Computed properties of LiCu2TaSe3S (Cm)

This crystal was modelled from LiCu2TaSe4 (P-42m; itself a constructed crystal) by replacing 25% of the Se by S in an ordered pattern.

VASP relaxed the cell in PBEsol, with PBE PAW potentials (Li_sv, S, Cu, Se, Ta_pv), a 520 eV cutoff, Gaussian smearing of 0.02 eV. That geometry also served for G0W0@r2SCAN (VASP). A copy was also relaxed with the machine-learned potential SevenNet-0.

Computing times, on virtual CPUs of a shared Intel Xeon server
Method | k-points | One run
PBEsol (VASP) | 5×5×4 | 2.6 min on 1 CPU
HSE06 (VASP) | 3×3×3 | 3.1 min on 16 CPUs
G0W0@r2SCAN (VASP) | 2×2×2 | 5.6 min on 16 CPUs
evGW@r2SCAN (VASP) | 2×2×2 | 16 min on 16 CPUs
G0W0+BSE (VASP) | 5×5×4 | 25 min on 16 CPUs
SevenNet-0 | n/a | under 1 s on 1 CPU
One run is the wall time to compute the 8-atom cell from scratch, at fixed geometry with those k-points, plus any analysis of its bands, orbitals and charges, which differs between methods. Semilocal runs correct the energies, forces and stresses of HSE06 (VASP) for a coarse k-mesh, and a single run's time leaves them out. The time of a method with +BSE in its name includes its semilocal bands and screening, but not the run whose gap it borrows.

The G0W0@r2SCAN gap is rough, as its basis and k-mesh aren't fully converged. The formation energy's elemental references include the S8 molecule.

data_LiCu2TaSe3S
_symmetry_space_group_name_H-M 'Cm'
_symmetry_Int_Tables_number 8
_cell_length_a 7.932
_cell_length_b 7.791
_cell_length_c 6.14
_cell_angle_alpha 90
_cell_angle_beta 92
_cell_angle_gamma 90
loop_
_atom_site_label
_atom_site_fract_x
_atom_site_fract_y
_atom_site_fract_z
Li1 0.0059 0 0.0035
Cu1 0.251 0.2459 0.4949
S1 0.233 0 0.2896
Se1 0.0061 0.2554 0.727
Se2 0.7477 0 0.2628
Ta1 0.9992 0 0.5002

Property | Method and value
Band gap (eV) | PBEsol gives 1.58, G0W0@r2SCAN gives 2.65
Formation energy (eV/atom) | PBEsol gives −0.688, SevenNet-0 gives −0.734
Volume per atom (Å³) | PBEsol gives 23.70, SevenNet-0 gives 25.13
Mean static permittivity | PBEsol gives 6.1
Bulk modulus (GPa) | PBEsol gives 23, SevenNet-0 gives 19
Harmonic-mean electron mass (m_e) | PBEsol gives 0.959

In PBEsol the gap is indirect; the valence edge is mainly Cu d and Se p. evGW@r2SCAN tends to overestimate gaps. The self-consistent evGW@r2SCAN in the program VASP gives a band gap of 3.01 eV. Excitons were added by the Bethe-Salpeter equation (G0W0+BSE, in VASP), on r2SCAN bands moved rigidly to the gap of G0W0@r2SCAN. In tests, such excitons' binding energies lay 10 to 90% above those of published calculations. The ions are held still. In a polar crystal their screening weakens the real binding, at times severalfold if it is well under 1 eV. In G0W0+BSE, the lowest direct exciton's binding energy is 0.61 eV. The binding energy counts from the smallest direct gap, and that exciton is dark or weak.

At 0 K, PBEsol finds no imaginary vibration at the zone centre.